Relaxed structures from a DFT study of P on N's site at the threading mixed (a+c) dislocation in GaN (P63mc)

They can include metastable forms and reference structures, such as a clean host or a free molecule. Learned potentials proposed many of the starting structures, and made any amorphous part.

The defect in the dipole's cell (Ga336N335P, charge +2), relaxed in r2SCAN:
672
Lattice="19.2073 -19.3712 2.4399 18.9034 19.3712 -3.2153 0 0 10.3674" pbc="T T T"
N 21.719 9.214 -1.758
N 16.986 11.988 -1.8
N 23.351 11.994 -1.769
N 20.192 11.981 -1.712
Ga 13.7 10.113 -1.552
N 15.617 14.844 -1.598
N 18.791 14.767 -1.566
N 21.956 14.761 -1.589
Ga 28.04 7.454 -1.508
Ga 26.455 10.165 -1.365
N 20.666 17.538 -1.359
N 17.503 17.579 -1.303
Ga 24.915 7.427 -1.199
Ga 16.914 10.098 -1.239
Ga 23.31 10.157 -1.162
Ga 15.403 12.933 -1.208
Ga 24.954 12.917 -1.166
Ga 26.616 4.724 -1.131
Ga 18.555 7.34 -1.129
Ga 21.762 7.386 -1.078
Ga 20.132 10.125 -1.118
Ga 18.616 12.892 -1.057
Ga 21.802 12.905 -1.049
Ga 20.334 4.61 -0.918
Ga 23.505 4.653 -0.946
Ga 20.42 15.676 -0.865
Ga 28.592 2.104 -0.794
Ga 17.268 15.707 -0.847
Ga 22.289 1.871 -0.656
Ga 25.442 1.933 -0.72
Ga 19.134 1.822 -0.64
Ga 19.142 18.466 -0.619
Ga 30.315 -0.478 -0.46
Ga 35.383 1.015 -0.523
Ga 32.219 1.286 -0.534
Ga 27.291 -0.751 -0.398
N 32.569 4.78 -0.367
N 7.086 4.641 -0.277
Ga 12.852 0.538 -0.128
Ga 34.178 3.802 -0.075
N 10.359 4.574 -0.115
N 8.862 7.39 -0.083
Ga 29.279 -3.354 -0.045
Ga 9.891 0.842 0.038
N 10.527 10.193 0.049
Ga 3.593 0.926 0.094
Ga 6.748 0.915 0.06
N 12.122 7.318 0.208
Ga 16.778 -3.799 0.299
Ga 5.453 3.698 0.278
Ga 8.661 3.663 0.335
N 29.548 4.81 0.265
N 13.72 4.403 0.396
Ga 7.208 6.465 0.444
N 27.977 7.477 0.432
N 13.742 10.144 0.421
Ga 11.932 3.567 0.556
Ga 10.428 6.404 0.629
N 15.338 7.269 0.595
N 26.406 10.188 0.579
Ga 31.366 -6.351 0.666
N 12.198 -4.772 0.72
Ga 31.183 4.112 0.72
N 24.891 7.421 0.747
N 16.928 10.118 0.728
Ga 15.391 -6.586 0.822
N 26.592 4.695 0.81
N 18.571 7.328 0.833
Ga 12.081 9.184 0.849
N 20.123 10.135 0.838
N 23.283 10.17 0.787
N 15.411 12.97 0.757
N 24.901 12.951 0.783
N 10.642 -7.437 0.883
N 17.132 4.499 0.923
Ga 29.602 6.62 0.883
N 21.762 7.376 0.876
N 18.594 12.917 0.902
N 21.763 12.931 0.904
N 20.362 4.581 1.041
N 23.52 4.626 1.004
Ga 13.678 6.273 1.014
Ga 28.019 9.281 1.063
Ga 13.766 11.98 1.072
N 17.178 15.727 1.112
N 20.354 15.709 1.09
N 7.556 -7.387 1.245
Ga 13.84 -4.061 1.176
N 33.593 -1.566 1.216
N 25.489 1.884 1.238
N 28.657 2.018 1.155
Ga 15.301 9.139 1.206
Ga 12.275 -6.582 1.33
N 9.231 -4.666 1.273
N 16.009 1.635 1.341
N 19.163 1.779 1.318
N 22.325 1.836 1.3
Ga 26.501 6.54 1.313
Ga 24.885 9.252 1.35
N 19.07 18.498 1.334
N 35.404 1.056 1.432
N 32.271 1.333 1.402
Ga 28.188 3.846 1.404
Ga 16.963 6.385 1.409
Ga 18.529 9.186 1.43
Ga 16.976 11.959 1.419
Ga 10.693 -9.236 1.5
N 6.176 -4.607 1.517
Ga 33.351 -3.431 1.514
N 27.344 -0.825 1.545
N 30.323 -0.511 1.454
Ga 23.374 6.481 1.52
Ga 21.729 9.221 1.473
Ga 20.186 11.968 1.515
Ga 23.357 11.991 1.466
N 11.206 -1.985 1.564
N 21.063 -0.963 1.626
N 24.217 -0.917 1.576
Ga 15.609 3.503 1.582
Ga 20.197 6.445 1.553
Ga 21.938 14.745 1.642
Ga 15.536 14.786 1.578
N 8.071 -1.848 1.698
N 14.761 -1.364 1.693
N 17.892 -1.057 1.701
Ga 18.811 3.648 1.735
Ga 25.13 3.742 1.669
Ga 18.764 14.736 1.658
Ga 9.17 -6.502 1.785
N 4.918 -1.83 1.795
N 12.833 0.569 1.8
Ga 21.994 3.699 1.755
Ga 10.835 -3.821 1.85
N 22.994 -3.708 1.885
N 26.172 -3.664 1.876
N 29.381 -3.517 1.876
Ga 35.233 -0.797 1.916
N 34.147 3.873 1.857
Ga 17.48 17.546 1.918
Ga 20.64 17.518 1.868
N 19.85 -3.749 1.987
Ga 32.123 -0.556 2.001
N 3.614 0.946 2.047
N 6.771 0.942 2.013
N 9.906 0.885 1.989
Ga 23.957 0.958 2.008
Ga 27.149 1.058 1.958
N 23.079 -14.722 2.139
N 24.802 -6.462 2.104
Ga 7.783 -3.706 2.149
Ga 17.665 0.827 2.088
Ga 20.797 0.911 2.052
Ga 30.386 1.542 2.059
N 19.913 -14.715 2.221
N 24.829 -11.969 2.239
N 23.264 -9.227 2.231
N 21.61 -6.489 2.151
N 28.047 -6.411 2.217
N 16.757 -3.882 2.234
Ga 29.022 -1.647 2.241
Ga 14.654 0.574 2.242
Ga 33.877 2.028 2.199
N 5.476 3.72 2.235
N 21.632 -11.979 2.269
N 20.088 -9.248 2.344
N 26.483 -9.201 2.274
Ga 4.663 -3.688 2.29
Ga 22.689 -1.836 2.332
Ga 25.847 -1.778 2.294
N 8.693 3.699 2.298
N 16.792 -14.654 2.419
N 18.476 -11.967 2.44
N 18.463 -6.54 2.351
Ga 19.537 -1.884 2.409
Ga 12.883 -1.406 2.403
Ga 9.718 -1.001 2.393
N 7.226 6.479 2.403
Ga 16.383 -2.037 2.517
Ga 3.385 -0.917 2.54
Ga 6.544 -0.927 2.475
N 11.97 3.598 2.516
N 31.057 3.748 2.531
Ga 19.643 -18.437 2.599
N 16.931 -9.257 2.612
Ga 21.459 -4.624 2.646
Ga 24.613 -4.587 2.585
Ga 27.863 -4.494 2.589
N 10.463 6.425 2.596
N 31.383 -6.314 2.684
Ga 11.572 1.698 2.716
Ga 8.398 1.818 2.736
Ga 5.233 1.854 2.738
Ga 21.49 -15.675 2.757
N 15.334 -11.937 2.758
Ga 23.219 -7.374 2.799
Ga 26.42 -7.33 2.825
N 15.332 -6.558 2.76
Ga 18.37 -4.686 2.834
Ga 2.076 1.857 2.783
N 29.543 6.543 2.82
N 12.115 9.184 2.824
Ga 18.355 -15.656 2.885
Ga 23.224 -12.904 2.854
Ga 21.69 -10.152 2.923
Ga 24.865 -10.128 2.881
Ga 20.075 -7.411 2.926
Ga 7.104 4.608 2.946
Ga 32.669 4.685 2.886
Ga 20.066 -12.91 2.954
Ga 28.073 -10.125 2.995
N 13.783 -9.239 3.008
Ga 29.652 -7.295 3.04
N 13.72 -3.771 2.993
N 13.737 6.291 2.992
N 27.969 9.246 3.003
N 13.759 12.011 3.043
Ga 18.547 -10.158 3.114
Ga 10.364 4.523 3.099
Ga 8.837 7.353 3.135
Ga 16.941 -12.875 3.194
N 12.202 -11.892 3.202
Ga 16.959 -7.439 3.222
N 15.323 9.152 3.179
N 12.211 -6.524 3.269
Ga 15.307 -4.719 3.315
N 28.097 3.74 3.345
N 26.448 6.489 3.256
N 24.855 9.233 3.295
Ga 10.446 10.119 3.266
Ga 15.409 -10.139 3.446
N 10.635 -9.204 3.44
N 33.185 -3.549 3.442
N 16.985 6.373 3.374
Ga 12.079 7.275 3.418
N 18.533 9.193 3.391
N 21.717 9.214 3.425
N 16.968 11.994 3.386
N 23.348 11.995 3.415
Ga 31.571 -4.587 3.536
N 15.538 3.519 3.517
Ga 29.687 4.757 3.508
N 20.184 6.426 3.509
N 23.339 6.45 3.469
N 20.184 11.982 3.473
Ga 13.829 -12.792 3.601
N 25.068 3.686 3.614
Ga 13.751 4.403 3.631
Ga 13.691 10.106 3.638
N 15.514 14.846 3.581
N 18.772 14.761 3.618
N 21.949 14.761 3.595
Ga 13.836 -7.442 3.665
N 9.106 -6.46 3.728
N 18.768 3.619 3.693
N 21.945 3.657 3.708
Ga 28.038 7.456 3.676
N 10.735 -3.734 3.785
Ga 15.302 7.264 3.808
Ga 26.454 10.166 3.819
N 20.658 17.537 3.824
Ga 12.264 -10.101 3.869
N 35.133 -0.822 3.865
N 32.113 -0.604 3.938
N 27.09 0.992 3.917
Ga 16.908 10.1 3.944
N 17.489 17.572 3.875
Ga 12.349 -4.725 3.967
N 17.616 0.788 4.037
N 20.745 0.863 4.005
N 23.9 0.904 3.964
N 30.313 1.348 3.993
Ga 24.914 7.427 3.985
Ga 23.309 10.157 4.022
Ga 15.368 12.923 3.963
Ga 24.952 12.917 4.018
Ga 10.71 -7.413 4.129
N 7.708 -3.654 4.094
N 33.857 2.085 4.146
Ga 17.084 4.545 4.137
Ga 26.616 4.722 4.052
Ga 18.554 7.341 4.054
Ga 21.762 7.386 4.106
Ga 20.13 10.125 4.066
Ga 18.606 12.888 4.129
Ga 21.798 12.904 4.135
N 4.597 -3.647 4.24
N 28.952 -1.732 4.206
N 14.615 0.549 4.174
Ga 23.506 4.651 4.237
N 22.638 -1.888 4.286
N 25.798 -1.837 4.251
N 12.824 -1.324 4.338
Ga 20.334 4.61 4.265
Ga 17.257 15.706 4.325
Ga 20.413 15.675 4.319
N 19.486 -1.939 4.363
Ga 33.496 -1.738 4.424
N 6.477 -0.879 4.43
N 9.654 -0.946 4.352
Ga 28.601 2.094 4.392
Ga 7.584 -7.384 4.486
Ga 9.262 -4.689 4.518
N 24.567 -4.63 4.542
N 16.379 -2.116 4.466
N 3.318 -0.877 4.492
Ga 19.134 1.822 4.543
Ga 22.29 1.87 4.527
Ga 25.447 1.926 4.462
N 19.659 -18.414 4.553
N 21.402 -4.669 4.596
N 27.781 -4.573 4.57
Ga 32.222 1.254 4.646
Ga 15.984 1.709 4.565
Ga 19.135 18.464 4.566
N 21.503 -15.656 4.709
Ga 30.312 -0.514 4.708
Ga 35.366 0.994 4.651
N 11.506 1.79 4.674
N 2.016 1.892 4.735
N 5.182 1.894 4.691
N 8.355 1.87 4.692
N 18.355 -15.629 4.832
N 23.23 -12.891 4.808
N 24.866 -10.129 4.839
N 23.194 -7.395 4.753
N 26.414 -7.357 4.79
N 18.289 -4.746 4.777
Ga 6.172 -4.621 4.754
Ga 11.153 -2.071 4.799
Ga 24.181 -0.878 4.804
Ga 27.306 -0.78 4.767
N 32.579 4.789 4.817
N 20.055 -12.898 4.903
N 21.672 -10.153 4.873
N 20.027 -7.434 4.873
Ga 8.041 -1.881 4.925
Ga 14.73 -1.285 4.932
Ga 17.869 -0.996 4.925
Ga 21.033 -0.923 4.854
N 7.085 4.64 4.907
N 28.082 -10.145 4.96
N 29.643 -7.385 5.005
Ga 4.892 -1.851 5.025
N 16.908 -12.859 5.135
N 18.509 -10.163 5.058
Ga 22.954 -3.674 5.113
Ga 26.108 -3.627 5.082
Ga 29.221 -3.464 5.131
Ga 12.852 0.538 5.055
Ga 34.177 3.794 5.106
N 10.359 4.576 5.07
N 8.859 7.388 5.102
N 16.887 -7.474 5.164
Ga 19.83 -3.71 5.22
Ga 9.891 0.842 5.222
Ga 6.748 0.915 5.244
N 10.507 10.192 5.241
Ga 18.139 -17.478 5.32
Ga 24.766 -6.436 5.33
N 15.187 -4.814 5.252
Ga 3.591 0.925 5.277
Ga 23.116 -14.748 5.37
N 15.35 -10.163 5.387
Ga 21.6 -6.463 5.383
Ga 27.977 -6.394 5.424
N 31.001 -4.579 5.351
N 29.544 4.817 5.447
N 12.122 7.325 5.392
Ga 19.968 -14.743 5.458
N 13.756 -12.849 5.54
Ga 21.66 -11.987 5.503
Ga 24.834 -11.982 5.466
Ga 23.261 -9.218 5.461
Ga 26.453 -9.205 5.494
Ga 16.776 -3.799 5.483
Ga 5.453 3.698 5.463
Ga 8.661 3.663 5.52
Ga 20.11 -9.238 5.582
N 13.758 -7.48 5.604
Ga 18.48 -6.511 5.592
N 13.719 4.408 5.58
Ga 7.206 6.464 5.63
N 27.975 7.48 5.616
N 13.721 10.195 5.609
Ga 16.866 -14.695 5.661
Ga 18.526 -11.981 5.68
Ga 11.932 3.569 5.74
N 12.2 -10.136 5.808
Ga 31.228 -6.589 5.774
Ga 10.428 6.407 5.814
N 15.331 7.283 5.779
N 26.405 10.189 5.763
Ga 16.977 -9.266 5.854
N 12.197 -4.772 5.904
Ga 31.184 4.132 5.889
N 24.89 7.423 5.93
N 16.923 10.123 5.908
N 15.39 12.988 5.933
Ga 15.396 -11.97 6
Ga 15.389 -6.585 6.006
N 26.59 4.698 5.993
N 18.568 7.331 6.016
Ga 12.078 9.194 6.035
N 20.12 10.137 6.022
N 23.281 10.17 5.971
N 24.9 12.951 5.966
N 10.641 -7.436 6.067
N 17.129 4.504 6.106
Ga 29.601 6.626 6.067
N 21.76 7.378 6.059
N 18.584 12.922 6.088
N 21.76 12.932 6.088
N 20.36 4.583 6.224
N 23.517 4.628 6.187
Ga 13.676 6.278 6.199
Ga 28.018 9.283 6.247
Ga 13.84 -9.266 6.252
N 28.663 2.022 6.342
Ga 13.723 12.049 6.284
N 17.169 15.738 6.277
N 20.352 15.711 6.271
Ga 12.27 -11.927 6.445
N 7.554 -7.386 6.428
Ga 13.839 -4.06 6.36
N 33.517 -1.697 6.417
N 25.484 1.89 6.419
Ga 15.29 9.159 6.39
Ga 12.274 -6.582 6.514
N 9.229 -4.665 6.457
N 16.009 1.637 6.525
N 19.162 1.781 6.501
N 22.322 1.838 6.483
Ga 26.5 6.542 6.496
Ga 24.884 9.253 6.533
N 19.075 18.5 6.517
N 30.312 -0.536 6.623
N 35.387 1.034 6.607
N 32.275 1.308 6.584
Ga 28.188 3.852 6.584
Ga 16.96 6.391 6.593
Ga 18.525 9.189 6.614
Ga 16.965 11.959 6.602
Ga 23.355 11.992 6.649
Ga 10.691 -9.236 6.683
N 6.174 -4.607 6.701
N 11.205 -1.984 6.747
N 27.318 -0.812 6.713
Ga 20.195 6.447 6.737
Ga 23.372 6.483 6.703
Ga 21.727 9.223 6.656
Ga 20.182 11.97 6.699
N 21.058 -0.961 6.809
N 24.206 -0.912 6.758
Ga 15.608 3.505 6.765
Ga 18.764 14.741 6.844
Ga 21.938 14.745 6.827
Ga 15.589 14.756 6.834
Ga 33.402 -3.492 6.934
N 8.07 -1.847 6.881
N 14.759 -1.364 6.877
N 17.89 -1.056 6.885
Ga 18.809 3.65 6.919
Ga 21.993 3.701 6.939
Ga 25.128 3.747 6.852
Ga 9.168 -6.502 6.969
Ga 10.834 -3.821 7.034
N 26.127 -3.655 7.046
N 4.915 -1.83 6.979
N 12.833 0.57 6.984
N 34.147 3.862 7.039
N 22.977 -3.704 7.067
N 29.186 -3.464 7.101
Ga 35.212 -0.818 7.074
Ga 27.14 1.074 7.135
Ga 20.644 17.52 7.054
Ga 17.488 17.554 7.109
N 19.844 -3.748 7.17
Ga 32.099 -0.566 7.184
N 3.612 0.946 7.231
N 6.77 0.943 7.197
N 9.905 0.886 7.173
Ga 20.794 0.913 7.235
Ga 23.953 0.963 7.192
Ga 30.404 1.59 7.248
N 18.069 -17.452 7.271
N 23.078 -14.723 7.323
N 21.606 -6.488 7.335
N 24.792 -6.459 7.29
Ga 30.714 -4.524 7.329
Ga 7.781 -3.705 7.333
Ga 17.664 0.828 7.271
N 19.91 -14.717 7.406
N 24.828 -11.97 7.423
N 23.261 -9.228 7.415
N 28.027 -6.391 7.397
N 16.755 -3.882 7.418
Ga 14.653 0.575 7.425
Ga 33.876 2.018 7.383
N 5.477 3.723 7.42
N 21.631 -11.98 7.453
N 20.087 -9.249 7.528
N 26.478 -9.203 7.457
N 18.462 -6.54 7.535
Ga 4.659 -3.688 7.474
Ga 22.68 -1.833 7.517
Ga 25.826 -1.767 7.479
Ga 28.965 -1.552 7.453
N 8.693 3.702 7.482
N 16.791 -14.656 7.603
N 18.475 -11.968 7.624
Ga 19.534 -1.883 7.593
Ga 12.882 -1.405 7.587
Ga 9.717 -1 7.577
N 7.234 6.49 7.589
N 31.254 -6.327 7.734
Ga 16.382 -2.036 7.701
Ga 3.381 -0.917 7.723
Ga 6.542 -0.926 7.659
N 11.97 3.6 7.701
N 31.056 3.738 7.695
Ga 19.638 -18.44 7.782
N 16.932 -9.257 7.796
Ga 21.45 -4.624 7.831
Ga 24.581 -4.585 7.772
Ga 27.707 -4.507 7.838
N 10.467 6.43 7.779
Ga 21.489 -15.676 7.941
N 15.337 -11.934 7.941
N 15.332 -6.558 7.944
Ga 11.571 1.699 7.9
Ga 8.397 1.82 7.92
Ga 5.232 1.856 7.921
Ga 23.223 -12.905 8.038
Ga 23.214 -7.376 7.984
Ga 26.407 -7.337 8.011
Ga 18.367 -4.686 8.018
Ga 2.074 1.857 7.967
N 29.546 6.54 8.004
N 12.127 9.191 8.004
Ga 18.351 -15.662 8.068
Ga 20.065 -12.912 8.139
Ga 21.688 -10.153 8.108
Ga 24.862 -10.129 8.067
Ga 20.073 -7.412 8.11
Ga 7.107 4.615 8.13
Ga 32.669 4.676 8.068
Ga 28.063 -10.13 8.188
N 13.784 -9.238 8.192
N 13.719 -3.771 8.177
N 13.738 6.293 8.176
N 27.971 9.245 8.186
Ga 18.546 -10.159 8.298
Ga 29.622 -7.308 8.27
Ga 10.364 4.527 8.282
Ga 8.85 7.373 8.32
N 13.786 12.015 8.258
Ga 16.941 -12.877 8.378
N 12.204 -11.891 8.386
Ga 16.958 -7.439 8.406
N 26.448 6.491 8.439
N 15.331 9.151 8.359
N 12.211 -6.524 8.453
Ga 15.306 -4.719 8.499
N 28.096 3.748 8.525
N 24.856 9.234 8.479
Ga 10.491 10.175 8.453
Ga 15.41 -10.138 8.63
N 10.635 -9.203 8.624
N 16.987 6.372 8.557
Ga 12.081 7.282 8.602
N 18.538 9.191 8.574
N 15.538 3.519 8.701
Ga 29.691 4.754 8.694
N 20.185 6.426 8.693
N 23.34 6.451 8.653
Ga 13.834 -12.787 8.786
Ga 13.835 -7.442 8.848
N 25.067 3.691 8.797
Ga 13.751 4.404 8.815
N 9.105 -6.459 8.912
N 33.094 -3.579 8.908
N 18.768 3.619 8.876
N 21.945 3.658 8.892
N 10.734 -3.734 8.969
N 35.165 -0.793 9.018
Ga 15.304 7.265 8.989
Ga 12.265 -10.099 9.053
N 32.107 -0.57 9.109
N 23.899 0.907 9.148
N 27.079 1.009 9.094
Ga 12.348 -4.725 9.15
N 17.616 0.788 9.22
N 20.745 0.863 9.188
N 30.315 1.378 9.178
Ga 10.71 -7.412 9.312
N 7.708 -3.654 9.278
N 33.866 2.091 9.331
Ga 17.085 4.545 9.32
N 4.595 -3.647 9.424
N 25.8 -1.828 9.434
N 28.929 -1.644 9.386
N 14.615 0.549 9.357
N 19.487 -1.939 9.547
N 22.639 -1.888 9.47
N 12.824 -1.324 9.521
N 9.654 -0.946 9.535
N 6.477 -0.879 9.613
N 19.654 -18.418 9.736
Ga 7.583 -7.383 9.67
Ga 9.262 -4.689 9.701
N 24.587 -4.62 9.729
N 16.38 -2.116 9.65
Ga 33.539 -1.589 9.661
N 3.32 -0.876 9.675
Ga 15.984 1.709 9.748
N 21.409 -4.668 9.781
N 27.83 -4.529 9.781
N 21.503 -15.657 9.893
N 23.205 -7.389 9.938
Ga 6.171 -4.621 9.938
N 11.506 1.789 9.857
N 2.019 1.894 9.918
N 5.183 1.895 9.875
N 8.355 1.87 9.875
N 18.351 -15.637 10.016
N 23.234 -12.888 9.992
N 24.878 -10.119 10.024
N 26.447 -7.335 9.974
N 18.292 -4.746 9.962
Ga 11.153 -2.071 9.982
Ga 21.033 -0.923 10.038
Ga 24.18 -0.875 9.991
N 20.055 -12.899 10.087
N 21.677 -10.151 10.058
N 20.031 -7.433 10.057
P 31.762 -4.041 10.139
Ga 8.041 -1.881 10.109
Ga 14.73 -1.285 10.116
Ga 17.869 -0.996 10.108
N 18.51 -10.163 10.242
N 28.109 -10.11 10.152
N 29.744 -7.275 10.241
Ga 4.893 -1.85 10.208
N 16.907 -12.862 10.318
N 16.889 -7.475 10.348
Ga 22.962 -3.672 10.3
Ga 26.126 -3.609 10.295
N 15.189 -4.814 10.436
Ga 19.834 -3.71 10.405
Ga 18.131 -17.488 10.499
Ga 24.782 -6.43 10.515
Ga 19.966 -14.746 10.64
Ga 23.116 -14.746 10.553
N 15.35 -10.166 10.571
Ga 23.267 -9.215 10.645
Ga 21.606 -6.462 10.567
Ga 28.02 -6.363 10.626
N 13.756 -12.856 10.725
Ga 21.661 -11.987 10.687
Ga 24.839 -11.975 10.65
Ga 26.468 -9.189 10.682
Ga 16.864 -14.699 10.844
Ga 20.112 -9.238 10.765
N 13.76 -7.481 10.787
Ga 18.483 -6.511 10.776
Ga 18.525 -11.982 10.863
N 12.201 -10.137 10.991
Ga 16.977 -9.267 11.038
Ga 15.396 -11.974 11.184
Ga 13.841 -9.267 11.436
Ga 12.271 -11.928 11.629
N 18.078 -17.445 12.45
